Relaxed crystal structures

PrFe2 (Fd-3m), relaxed in r2SCAN:
{"group": "Fd-3m", "origin": 2, "cell": {"a": 7.537}, "sites": [["Pr", "8a", 0.125, 0.125, 0.125], ["Fe", "16d", 0.5, 0.5, 0.5]]}

MgCo2 (Fd-3m), relaxed in r2SCAN:
{"group": "Fd-3m", "origin": 2, "cell": {"a": 6.814}, "sites": [["Mg", "8a", 0.125, 0.125, 0.125], ["Co", "16d", 0.5, 0.5, 0.5]]}

LiCo2 (Fd-3m), relaxed in r2SCAN:
{"group": "Fd-3m", "origin": 2, "cell": {"a": 6.699}, "sites": [["Li", "8a", 0.125, 0.125, 0.125], ["Co", "16d", 0.5, 0.5, 0.5]]}

MgCo2 (P63/mmc), relaxed in r2SCAN:
{"group": "P6_3/mmc", "cell": {"a": 4.814, "c": 15.737}, "sites": [["Mg", "4e", 0, 0, 0.0936], ["Mg", "4f", "1/3", "2/3", 0.1561], ["Co", "4f", "1/3", "2/3", 0.6278], ["Co", "6g", 0.5, 0, 0], ["Co", "6h", 0.8373, 0.6746, 0.25]]}
